Relaxed structures from a DFT study of P on Ge's site at the intrinsic stacking fault on (111) in Ge (Fd-3m)

They can include metastable forms, forms that only their symmetry keeps from distorting, and reference structures, such as a clean host or a free molecule. Many lattices were held, and may come from another functional. Learned potentials proposed many of the starting structures, and made any amorphous part.

A periodic cell with the fault and a point defect at one site (191 Ge and 1 P atoms), relaxed in r2SCAN:
192
Lattice="12.0491 -6.9566 0 0 13.9131 0 0 0 26.2725" pbc="T T T"
Ge 6.028 -3.481 2.444
Ge 10.041 -3.479 2.441
Ge 0 -0.001 2.44
Ge 4.016 -0.001 2.441
Ge 8.033 -0.001 2.436
Ge 2.008 3.478 2.441
Ge 6.02 3.475 2.443
Ge 10.041 3.478 2.441
Ge 0 6.961 2.443
Ge 4.016 6.956 2.436
Ge 8.033 6.956 2.442
Ge 2.008 10.435 2.442
Ge 8.038 -4.641 3.267
Ge 2.007 -1.159 3.259
Ge 6.026 -1.16 3.255
Ge 10.04 -1.159 3.255
Ge 0 2.317 3.259
Ge 4.011 2.315 3.266
Ge 8.031 2.317 3.255
Ge 2.008 5.798 3.255
Ge 6.023 5.796 3.255
Ge 10.042 5.797 3.259
Ge 0 9.281 3.266
Ge 4.017 9.274 3.255
Ge 8.039 -4.642 5.731
Ge 2.009 -1.161 5.721
Ge 6.027 -1.161 5.714
Ge 10.04 -1.157 5.714
Ge 0 2.319 5.721
Ge 4.01 2.315 5.731
Ge 8.031 2.316 5.714
Ge 2.009 5.799 5.714
Ge 6.022 5.796 5.714
Ge 10.04 5.796 5.721
Ge 0 9.282 5.731
Ge 4.018 9.273 5.714
Ge 4.02 -2.322 6.528
Ge 8.035 -2.318 6.536
Ge 6.025 1.156 6.536
Ge 10.039 1.16 6.536
Ge 0 4.641 6.528
Ge 4.014 4.638 6.535
Ge 8.029 4.635 6.528
Ge 2.01 8.116 6.536
Ge 6.025 8.113 6.536
Ge 10.053 -5.805 6.552
Ge 1.996 1.152 6.551
Ge 0 11.607 6.552
Ge 10.032 -5.792 9.022
Ge 4.022 -2.322 8.984
Ge 8.03 -2.314 8.993
Ge 2.019 1.165 9.022
Ge 6.031 1.159 8.993
Ge 10.039 1.154 8.993
Ge 0.001 4.643 8.984
Ge 4.021 4.642 8.992
Ge 8.029 4.634 8.984
Ge 2.012 8.11 8.993
Ge 6.02 8.116 8.993
Ge 0.001 11.582 9.022
Ge 6.027 -3.48 9.813
Ge 10.044 -3.466 9.81
Ge 4.028 -0.009 9.81
Ge 8.034 0 9.821
Ge 2.007 3.491 9.81
Ge 6.024 3.477 9.813
Ge 10.03 3.473 9.81
Ge 8.023 6.948 9.81
Ge 0.001 6.958 9.813
Ge 4.017 6.956 9.821
Ge 2.021 10.429 9.81
Ge 0.001 0 9.854
Ge 6.034 -3.483 12.286
Ge 10.069 -3.477 12.279
P 0.001 0 12.303
Ge 4.006 -0.024 12.28
Ge 8.034 0 12.295
Ge 1.983 3.48 12.28
Ge 6.018 3.473 12.285
Ge 10.027 3.5 12.279
Ge 8.045 6.933 12.28
Ge 0.001 6.966 12.285
Ge 4.018 6.956 12.295
Ge 2.024 10.457 12.279
Ge 10.066 -5.811 13.109
Ge 4.032 -2.327 13.128
Ge 8.044 -2.334 13.122
Ge 1.985 1.145 13.109
Ge 6.008 1.158 13.122
Ge 10.05 1.176 13.122
Ge 4.007 4.623 13.122
Ge 8.02 4.629 13.128
Ge 0.001 4.654 13.128
Ge 2.002 8.132 13.122
Ge 6.044 8.114 13.122
Ge 0.001 11.623 13.109
Ge 10.057 -5.806 15.598
Ge 4.023 -2.322 15.6
Ge 8.035 -2.321 15.595
Ge 1.993 1.15 15.599
Ge 6.023 1.159 15.595
Ge 10.044 1.162 15.595
Ge 0.001 4.644 15.6
Ge 4.016 4.635 15.595
Ge 8.028 4.635 15.6
Ge 2.008 8.119 15.595
Ge 6.029 8.116 15.595
Ge 0.001 11.613 15.599
Ge 6.03 -3.481 16.421
Ge 10.044 -3.478 16.411
Ge 0.001 0 16.444
Ge 4.016 -0.002 16.411
Ge 8.034 0 16.413
Ge 2.007 3.478 16.411
Ge 6.021 3.476 16.42
Ge 10.041 3.481 16.411
Ge 0.001 6.962 16.42
Ge 4.017 6.956 16.413
Ge 8.035 6.955 16.411
Ge 2.01 10.437 16.411
Ge 6.025 -3.478 18.878
Ge 10.041 -3.482 18.874
Ge 0 0 18.9
Ge 4.013 0.002 18.874
Ge 8.033 0 18.873
Ge 2.008 3.474 18.873
Ge 6.025 3.478 18.877
Ge 10.045 3.481 18.873
Ge 0.001 6.957 18.877
Ge 4.017 6.957 18.873
Ge 8.037 6.959 18.874
Ge 2.005 10.437 18.873
Ge 8.033 -4.638 19.695
Ge 2.012 -1.161 19.701
Ge 6.024 -1.158 19.691
Ge 10.041 -1.161 19.691
Ge 0 2.322 19.701
Ge 4.017 2.319 19.695
Ge 8.035 2.319 19.691
Ge 2.009 5.795 19.691
Ge 6.026 5.798 19.691
Ge 10.038 5.795 19.701
Ge 0.001 9.276 19.695
Ge 4.015 9.276 19.691
Ge 8.033 -4.638 22.156
Ge 2.01 -1.161 22.161
Ge 6.023 -1.159 22.153
Ge 10.041 -1.161 22.153
Ge 0 2.32 22.161
Ge 4.016 2.318 22.155
Ge 8.034 2.319 22.153
Ge 2.008 5.796 22.153
Ge 6.026 5.798 22.153
Ge 10.04 5.796 22.161
Ge 0 9.276 22.155
Ge 4.015 9.276 22.153
Ge 10.041 -5.797 22.976
Ge 4.018 -2.32 22.976
Ge 8.032 -2.319 22.972
Ge 2.009 1.159 22.975
Ge 6.025 1.16 22.971
Ge 10.041 1.159 22.971
Ge 0 4.639 22.976
Ge 4.017 4.638 22.971
Ge 8.031 4.636 22.976
Ge 2.008 8.115 22.971
Ge 6.024 8.116 22.972
Ge 0 11.594 22.975
Ge 10.041 -5.798 25.435
Ge 4.018 -2.32 25.437
Ge 8.033 -2.32 25.433
Ge 2.008 1.159 25.435
Ge 6.024 1.159 25.432
Ge 10.041 1.159 25.432
Ge 0 4.639 25.437
Ge 4.016 4.637 25.432
Ge 8.031 4.636 25.437
Ge 2.008 8.116 25.432
Ge 6.025 8.115 25.433
Ge 0 11.593 25.435
Ge 8.032 0 26.249
Ge 4.016 6.956 26.249
Ge 6.027 -3.48 26.255
Ge 10.041 -3.479 26.253
Ge 0 -0.001 26.252
Ge 4.016 -0.001 26.253
Ge 2.008 3.478 26.252
Ge 6.022 3.476 26.254
Ge 10.041 3.478 26.253
Ge 0 6.959 26.254
Ge 8.032 6.956 26.253
Ge 2.008 10.434 26.253

A periodic cell with the fault and a point defect at one site (191 Ge and 1 P atoms), relaxed in r2SCAN:
192
Lattice="12.0491 -6.9566 0 0 13.9131 0 0 0 26.2725" pbc="T T T"
Ge 6.031 -3.482 2.445
Ge 10.041 -3.476 2.439
Ge 0.001 0 2.435
Ge 4.02 0 2.439
Ge 8.033 0 2.437
Ge 2.01 3.48 2.439
Ge 6.019 3.475 2.445
Ge 10.04 3.476 2.439
Ge 0 6.963 2.446
Ge 4.017 6.956 2.437
Ge 8.031 6.956 2.439
Ge 2.01 10.433 2.439
Ge 2.01 -1.16 3.249
Ge 0.001 2.32 3.249
Ge 10.041 5.797 3.249
Ge 8.041 -4.642 3.269
Ge 6.028 -1.161 3.257
Ge 10.041 -1.157 3.257
Ge 4.009 2.314 3.269
Ge 8.031 2.317 3.257
Ge 2.009 5.8 3.257
Ge 6.023 5.796 3.257
Ge 0.001 9.285 3.269
Ge 4.019 9.274 3.257
Ge 8.04 -4.642 5.736
Ge 2.016 -1.164 5.708
Ge 6.028 -1.161 5.716
Ge 10.041 -1.156 5.717
Ge 0.001 2.327 5.708
Ge 4.011 2.315 5.736
Ge 8.03 2.317 5.716
Ge 2.008 5.801 5.716
Ge 6.021 5.796 5.716
Ge 10.034 5.793 5.708
Ge 0 9.282 5.736
Ge 4.019 9.273 5.716
Ge 10.063 -5.81 6.535
Ge 4.022 -2.322 6.532
Ge 8.037 -2.319 6.54
Ge 1.987 1.147 6.536
Ge 6.023 1.155 6.539
Ge 10.038 1.163 6.54
Ge 0 4.643 6.532
Ge 4.012 4.638 6.539
Ge 8.028 4.635 6.532
Ge 2.011 8.12 6.539
Ge 6.026 8.112 6.539
Ge 0.001 11.619 6.535
Ge 10.065 -5.811 9.009
Ge 4.028 -2.326 8.988
Ge 8.042 -2.33 8.996
Ge 1.985 1.145 9.009
Ge 6.01 1.157 8.996
Ge 10.045 1.173 8.996
Ge 4.006 4.627 8.995
Ge 8.021 4.631 8.987
Ge 0 4.651 8.988
Ge 2.003 8.129 8.996
Ge 6.039 8.113 8.996
Ge 0 11.621 9.009
Ge 6.032 -3.483 9.825
Ge 10.065 -3.477 9.834
P 0 0 9.819
Ge 4.007 -0.022 9.833
Ge 8.032 0 9.823
Ge 1.984 3.48 9.833
Ge 6.017 3.474 9.825
Ge 10.027 3.498 9.834
Ge 8.043 6.935 9.834
Ge 0 6.965 9.825
Ge 4.016 6.957 9.823
Ge 2.022 10.454 9.833
Ge 6.026 -3.479 12.298
Ge 10.042 -3.465 12.302
Ge 0 0 12.266
Ge 4.028 -0.008 12.302
Ge 8.033 0 12.297
Ge 2.007 3.492 12.302
Ge 6.023 3.478 12.297
Ge 10.028 3.472 12.302
Ge 8.021 6.949 12.302
Ge 0 6.958 12.298
Ge 4.016 6.957 12.297
Ge 2.021 10.428 12.302
Ge 10.029 -5.791 13.093
Ge 4.021 -2.322 13.13
Ge 8.028 -2.316 13.124
Ge 2.021 1.167 13.093
Ge 6.029 1.162 13.123
Ge 10.04 1.154 13.124
Ge 0 4.643 13.131
Ge 4.021 4.641 13.124
Ge 8.028 4.635 13.131
Ge 2.008 8.11 13.124
Ge 6.02 8.118 13.124
Ge 0 11.579 13.093
Ge 10.051 -5.803 15.581
Ge 4.02 -2.321 15.603
Ge 8.033 -2.319 15.598
Ge 1.999 1.154 15.581
Ge 6.024 1.159 15.598
Ge 10.041 1.16 15.598
Ge 0 4.641 15.603
Ge 4.016 4.637 15.598
Ge 8.03 4.636 15.603
Ge 2.009 8.116 15.598
Ge 6.025 8.116 15.598
Ge 0 11.605 15.581
Ge 6.028 -3.48 16.421
Ge 10.042 -3.482 16.41
Ge 0 0 16.419
Ge 4.013 0.001 16.41
Ge 8.033 0 16.42
Ge 2.008 3.474 16.411
Ge 6.022 3.477 16.421
Ge 10.044 3.48 16.411
Ge 0 6.96 16.421
Ge 4.017 6.956 16.42
Ge 8.037 6.958 16.41
Ge 2.006 10.437 16.41
Ge 6.025 -3.478 18.878
Ge 10.041 -3.482 18.872
Ge 0 0 18.879
Ge 4.014 0.002 18.871
Ge 8.033 0 18.877
Ge 2.009 3.474 18.872
Ge 6.025 3.478 18.878
Ge 10.045 3.48 18.872
Ge 0.001 6.957 18.878
Ge 4.017 6.956 18.877
Ge 8.036 6.959 18.872
Ge 2.005 10.436 18.872
Ge 8.034 -4.638 19.694
Ge 2.009 -1.16 19.693
Ge 6.023 -1.158 19.691
Ge 10.041 -1.162 19.691
Ge 0 2.319 19.694
Ge 4.016 2.318 19.694
Ge 8.035 2.32 19.691
Ge 2.009 5.794 19.691
Ge 6.027 5.798 19.691
Ge 10.041 5.797 19.694
Ge 0.001 9.276 19.695
Ge 4.015 9.276 19.691
Ge 8.033 -4.638 22.154
Ge 2.01 -1.16 22.155
Ge 6.024 -1.159 22.153
Ge 10.042 -1.161 22.153
Ge 0 2.32 22.155
Ge 4.017 2.318 22.154
Ge 8.035 2.319 22.153
Ge 2.009 5.795 22.153
Ge 6.026 5.798 22.152
Ge 10.041 5.796 22.155
Ge 0.001 9.275 22.155
Ge 4.016 9.276 22.152
Ge 10.041 -5.797 22.972
Ge 4.018 -2.319 22.974
Ge 8.032 -2.319 22.971
Ge 2.008 1.159 22.972
Ge 6.026 1.16 22.971
Ge 10.042 1.158 22.971
Ge 0.001 4.638 22.975
Ge 4.018 4.638 22.971
Ge 8.032 4.637 22.975
Ge 2.009 8.115 22.971
Ge 6.024 8.116 22.971
Ge 0.001 11.594 22.972
Ge 10.041 -5.797 25.432
Ge 4.019 -2.32 25.436
Ge 8.033 -2.319 25.432
Ge 2.009 1.16 25.432
Ge 6.026 1.159 25.432
Ge 10.041 1.159 25.432
Ge 0.001 4.64 25.437
Ge 4.017 4.638 25.431
Ge 8.031 4.636 25.436
Ge 2.009 8.115 25.432
Ge 6.025 8.116 25.431
Ge 0.001 11.593 25.432
Ge 0.001 0 26.248
Ge 8.033 0 26.25
Ge 4.017 6.956 26.25
Ge 6.029 -3.48 26.255
Ge 10.041 -3.478 26.251
Ge 4.018 0 26.25
Ge 2.01 3.479 26.25
Ge 6.022 3.476 26.255
Ge 10.042 3.477 26.251
Ge 0.001 6.96 26.255
Ge 8.033 6.957 26.251
Ge 2.009 10.434 26.25

A periodic cell with the fault and a point defect at one site (191 Ge and 1 P atoms), relaxed in r2SCAN:
192
Lattice="12.0491 -6.9566 0 0 13.9131 0 0 0 26.2725" pbc="T T T"
Ge 6.025 -3.479 2.436
Ge 4.017 -0.001 2.44
Ge 8.033 -0.001 2.436
Ge 2.007 3.479 2.44
Ge 10.039 3.477 2.437
Ge -0.001 6.957 2.436
Ge 4.016 6.957 2.437
Ge 8.031 6.956 2.437
Ge 12.047 6.955 2.44
Ge 10.046 -3.482 2.452
Ge 6.018 3.474 2.452
Ge 2.007 10.441 2.452
Ge 6.025 -1.161 3.253
Ge 10.041 -1.159 3.257
Ge 2.007 -1.146 3.27
Ge 0.011 2.311 3.27
Ge 4.003 2.311 3.27
Ge 8.032 2.317 3.256
Ge 12.047 2.319 3.256
Ge 2.007 5.798 3.253
Ge 6.023 5.798 3.256
Ge 10.038 5.796 3.253
Ge 4.017 9.275 3.256
Ge 8.031 9.273 3.257
Ge 8.026 -4.635 5.715
Ge 12.039 -4.632 5.741
Ge 6.027 -1.161 5.712
Ge 10.036 -1.155 5.715
Ge 4.026 2.325 5.741
Ge 8.039 2.321 5.715
Ge 2.008 5.8 5.712
Ge 6.03 5.802 5.714
Ge 10.039 5.796 5.712
Ge -0.001 9.269 5.715
Ge 4.018 9.269 5.715
Ge 2.009 12.742 5.741
Ge 8.032 -2.318 6.535
Ge 12.047 -2.309 6.531
Ge 6.034 1.157 6.531
Ge 10.041 1.16 6.541
Ge 4.019 4.648 6.531
Ge 8.033 4.638 6.535
Ge 12.042 4.631 6.531
Ge 2.008 8.116 6.535
Ge 6.025 8.116 6.541
Ge 10.031 8.114 6.531
Ge 4.024 11.588 6.531
Ge 2.008 1.159 6.571
Ge 10.052 -5.776 8.983
Ge 8.025 -2.313 8.991
Ge 12.038 -2.338 8.984
P 2.009 1.16 9.002
Ge 6.015 1.181 8.984
Ge 10.042 1.16 8.999
Ge 4.03 4.619 8.984
Ge 8.043 4.644 8.99
Ge 2.009 8.107 8.991
Ge 6.026 8.117 8.999
Ge 0.024 11.594 8.983
Ge 3.994 11.594 8.984
Ge 6.016 -3.464 9.824
Ge 10.029 -3.47 9.826
Ge 0.025 0.015 9.81
Ge 3.993 0.015 9.81
Ge 8.018 0.002 9.824
Ge 2.01 3.451 9.811
Ge 6.039 3.487 9.825
Ge 10.052 3.493 9.823
Ge 0.008 6.943 9.824
Ge 4.01 6.943 9.824
Ge 8.05 6.959 9.824
Ge 2.009 10.421 9.825
Ge 6.026 -3.475 12.296
Ge 10.038 -3.475 12.298
Ge 0.018 0.01 12.298
Ge 4.002 0.01 12.298
Ge 8.032 0.001 12.296
Ge 2.01 3.461 12.299
Ge 6.031 3.482 12.298
Ge 10.043 3.481 12.296
Ge 0.003 6.956 12.296
Ge 4.017 6.956 12.296
Ge 8.036 6.957 12.296
Ge 2.01 10.431 12.298
Ge 10.044 -5.794 13.113
Ge 4.016 -2.318 13.113
Ge 8.032 -2.316 13.123
Ge 2.01 1.16 13.146
Ge 6.025 1.163 13.113
Ge 10.042 1.161 13.117
Ge 0.001 4.637 13.113
Ge 4.019 4.637 13.113
Ge 8.038 4.641 13.123
Ge 2.01 8.114 13.123
Ge 6.026 8.117 13.117
Ge 0.004 11.595 13.113
Ge 10.045 -5.797 15.593
Ge 4.016 -2.315 15.593
Ge 8.034 -2.318 15.598
Ge 2.009 1.16 15.619
Ge 6.022 1.159 15.592
Ge 10.042 1.16 15.594
Ge 0.003 4.636 15.593
Ge 4.015 4.636 15.592
Ge 8.034 4.638 15.598
Ge 2.009 8.117 15.598
Ge 6.026 8.117 15.594
Ge 0.002 11.598 15.592
Ge 6.024 -3.477 16.414
Ge 10.043 -3.478 16.414
Ge 4.02 -0.001 16.423
Ge 8.033 0.001 16.414
Ge 2.009 3.482 16.423
Ge 6.024 3.478 16.413
Ge 10.043 3.479 16.414
Ge 0.001 6.956 16.414
Ge 4.018 6.956 16.414
Ge 8.035 6.958 16.414
Ge 12.047 6.955 16.423
Ge 2.009 10.437 16.414
Ge 6.024 -3.478 18.874
Ge 10.042 -3.478 18.874
Ge 4.018 -0.001 18.881
Ge 8.032 0.001 18.874
Ge 2.008 3.48 18.881
Ge 6.024 3.478 18.873
Ge 10.042 3.479 18.874
Ge 0 6.956 18.874
Ge 4.017 6.955 18.874
Ge 8.034 6.957 18.874
Ge 12.048 6.956 18.881
Ge 2.008 10.435 18.874
Ge 8.033 -4.637 19.692
Ge 2.008 -1.16 19.695
Ge 6.027 -1.161 19.697
Ge 10.041 -1.159 19.692
Ge 0 2.319 19.695
Ge 4.017 2.319 19.695
Ge 8.033 2.319 19.691
Ge 2.008 5.8 19.697
Ge 6.025 5.797 19.692
Ge 10.039 5.796 19.697
Ge 0.001 9.275 19.692
Ge 4.016 9.275 19.692
Ge 8.033 -4.638 22.153
Ge 2.008 -1.16 22.155
Ge 6.026 -1.161 22.158
Ge 10.041 -1.16 22.153
Ge -0.001 2.319 22.155
Ge 4.016 2.319 22.155
Ge 8.032 2.319 22.153
Ge 2.008 5.799 22.158
Ge 6.024 5.796 22.153
Ge 10.039 5.796 22.158
Ge 0 9.275 22.153
Ge 4.016 9.275 22.153
Ge 10.04 -5.797 22.973
Ge 4.016 -2.319 22.973
Ge 8.035 -2.321 22.976
Ge 2.008 1.159 22.972
Ge 6.024 1.159 22.973
Ge 10.04 1.159 22.97
Ge -0.001 4.637 22.973
Ge 4.016 4.638 22.973
Ge 8.03 4.636 22.975
Ge 2.008 8.119 22.976
Ge 6.024 8.116 22.97
Ge -0.001 11.594 22.973
Ge 4.015 -2.319 25.434
Ge 8.036 -2.322 25.437
Ge 2.007 1.159 25.433
Ge 6.024 1.159 25.434
Ge 10.04 1.159 25.431
Ge -0.001 4.637 25.434
Ge 4.015 4.637 25.434
Ge 8.028 4.635 25.437
Ge 2.007 8.12 25.437
Ge 6.024 8.115 25.431
Ge 10.04 8.115 25.434
Ge -0.001 11.594 25.434
Ge 6.024 -3.479 26.249
Ge 8.033 -0.001 26.249
Ge 10.039 3.477 26.25
Ge -0.001 6.957 26.249
Ge 4.015 6.957 26.249
Ge 8.031 6.955 26.25
Ge 10.045 -3.482 26.26
Ge 0 0 26.251
Ge 4.015 0 26.251
Ge 2.007 3.477 26.251
Ge 6.019 3.475 26.259
Ge 2.007 10.44 26.26

A periodic cell with the fault and a point defect at one site (191 Ge and 1 P atoms), relaxed in r2SCAN:
192
Lattice="12.0491 -6.9566 0 0 13.9131 0 0 0 26.2725" pbc="T T T"
Ge 0 0.001 0.013
Ge 6.016 -3.473 2.436
Ge 10.029 -3.495 2.427
P 0 0.001 2.444
Ge 4.007 0.02 2.427
Ge 8.033 0.001 2.438
Ge 2.021 3.461 2.427
Ge 6.033 3.484 2.436
Ge 10.063 3.478 2.426
Ge 0 6.948 2.436
Ge 4.017 6.957 2.438
Ge 8.042 6.977 2.426
Ge 1.986 10.434 2.426
Ge 1.986 -1.146 3.249
Ge 8.022 -4.631 3.267
Ge 6.011 -1.156 3.263
Ge 10.046 -1.172 3.263
Ge 0 2.293 3.25
Ge 4.028 2.326 3.267
Ge 8.042 2.33 3.263
Ge 2.003 5.785 3.263
Ge 6.038 5.8 3.263
Ge 10.064 5.811 3.25
Ge 0 9.263 3.266
Ge 4.007 9.287 3.263
Ge 8.028 -4.635 5.725
Ge 6.023 -1.156 5.72
Ge 10.039 -1.162 5.72
Ge 1.987 -1.147 5.724
Ge 0 2.294 5.725
Ge 4.022 2.322 5.725
Ge 8.037 2.319 5.72
Ge 2.011 5.794 5.72
Ge 6.027 5.801 5.72
Ge 10.063 5.81 5.724
Ge 0 9.27 5.724
Ge 4.013 9.276 5.72
Ge 4.01 -2.315 6.525
Ge 8.03 -2.317 6.543
Ge 6.028 1.161 6.543
Ge 10.041 1.157 6.542
Ge 0 4.631 6.525
Ge 4.019 4.64 6.543
Ge 8.039 4.642 6.524
Ge 2.008 8.113 6.542
Ge 6.022 8.118 6.543
Ge 10.034 -5.792 6.551
Ge 2.016 1.164 6.551
Ge 0 11.586 6.551
Ge 10.04 -5.796 9.008
Ge 4.008 -2.313 8.99
Ge 8.031 -2.318 9.001
Ge 2.009 1.16 9.009
Ge 6.027 1.161 9
Ge 10.042 1.157 9
Ge 0 4.628 8.99
Ge 4.019 4.639 9
Ge 8.042 4.643 8.99
Ge 2.008 8.114 9
Ge 6.023 8.118 9
Ge 0 11.593 9.008
Ge 6.019 -3.475 9.814
Ge 10.04 -3.477 9.821
Ge 0 0 9.824
Ge 4.019 0.001 9.821
Ge 8.033 0 9.821
Ge 2.01 3.48 9.821
Ge 6.031 3.482 9.814
Ge 10.041 3.476 9.821
Ge 0 6.95 9.814
Ge 4.017 6.957 9.821
Ge 8.031 6.958 9.821
Ge 2.009 10.433 9.821
Ge 6.022 -3.476 12.292
Ge 10.041 -3.477 12.297
Ge 0 0.001 12.3
Ge 4.017 0.001 12.298
Ge 8.033 0.001 12.297
Ge 2.008 3.48 12.297
Ge 6.028 3.481 12.292
Ge 10.041 3.479 12.297
Ge 0 6.954 12.292
Ge 4.017 6.957 12.297
Ge 8.032 6.957 12.297
Ge 2.009 10.435 12.297
Ge 10.041 -5.796 13.119
Ge 4.016 -2.318 13.121
Ge 8.031 -2.318 13.117
Ge 2.009 1.161 13.119
Ge 6.025 1.162 13.117
Ge 10.042 1.159 13.117
Ge 0 4.638 13.121
Ge 4.018 4.638 13.117
Ge 8.033 4.639 13.121
Ge 2.007 8.116 13.117
Ge 6.024 8.118 13.117
Ge 0 11.594 13.119
Ge 10.041 -5.796 15.595
Ge 4.017 -2.318 15.598
Ge 8.032 -2.318 15.594
Ge 2.008 1.161 15.595
Ge 6.024 1.161 15.594
Ge 10.041 1.161 15.593
Ge 0 4.64 15.598
Ge 4.017 4.639 15.593
Ge 8.032 4.639 15.597
Ge 2.007 8.117 15.594
Ge 6.025 8.118 15.594
Ge 0 11.595 15.595
Ge 6.026 -3.478 16.417
Ge 10.04 -3.477 16.415
Ge 0 0.001 16.414
Ge 4.017 0.002 16.415
Ge 8.033 0.001 16.412
Ge 2.009 3.479 16.415
Ge 6.023 3.479 16.417
Ge 10.041 3.479 16.415
Ge 0 6.96 16.417
Ge 4.016 6.958 16.412
Ge 8.033 6.958 16.415
Ge 2.008 10.436 16.415
Ge 6.028 -3.479 18.877
Ge 10.041 -3.477 18.874
Ge 0 0.002 18.873
Ge 4.016 0.002 18.874
Ge 8.032 0.002 18.871
Ge 2.008 3.48 18.874
Ge 6.021 3.478 18.877
Ge 10.041 3.48 18.874
Ge 0 6.962 18.877
Ge 4.016 6.958 18.871
Ge 8.033 6.958 18.874
Ge 2.008 10.437 18.874
Ge 8.037 -4.639 19.7
Ge 2.007 -1.158 19.691
Ge 6.025 -1.158 19.69
Ge 10.04 -1.157 19.69
Ge 0 2.32 19.691
Ge 4.011 2.318 19.699
Ge 8.032 2.32 19.69
Ge 2.008 5.799 19.69
Ge 6.024 5.798 19.69
Ge 10.042 5.799 19.691
Ge 0 9.283 19.699
Ge 4.017 9.276 19.69
Ge 6.025 -1.158 22.149
Ge 10.04 -1.157 22.149
Ge 8.032 2.32 22.149
Ge 2.008 5.8 22.149
Ge 6.023 5.798 22.149
Ge 4.017 9.276 22.149
Ge 8.038 -4.64 22.164
Ge 2.009 -1.159 22.153
Ge 0 2.322 22.153
Ge 4.01 2.317 22.164
Ge 10.039 5.798 22.153
Ge 0 9.284 22.164
Ge 10.053 -5.803 22.984
Ge 4.018 -2.318 22.967
Ge 8.034 -2.316 22.97
Ge 1.995 1.154 22.984
Ge 6.025 1.16 22.97
Ge 10.04 1.161 22.97
Ge 0 4.641 22.968
Ge 4.015 4.64 22.97
Ge 8.031 4.638 22.967
Ge 2.009 8.118 22.97
Ge 6.024 8.116 22.97
Ge 0 11.61 22.983
Ge 4.019 -2.319 25.426
Ge 8.027 -2.314 25.428
Ge 6.031 1.163 25.428
Ge 10.04 1.154 25.428
Ge 0 4.642 25.427
Ge 4.022 4.643 25.428
Ge 8.03 4.637 25.426
Ge 2.009 8.11 25.428
Ge 6.018 8.12 25.428
Ge 10.031 -5.79 25.455
Ge 2.018 1.167 25.455
Ge 0 11.584 25.455
Ge 10.038 -3.467 26.245
Ge 4.027 -0.001 26.245
Ge 2.011 3.49 26.245
Ge 10.033 3.472 26.245
Ge 8.022 6.955 26.245
Ge 2.015 10.428 26.245
Ge 6.024 -3.477 26.25
Ge 8.033 0.001 26.253
Ge 6.025 3.479 26.25
Ge 0 6.958 26.25
Ge 4.016 6.957 26.252
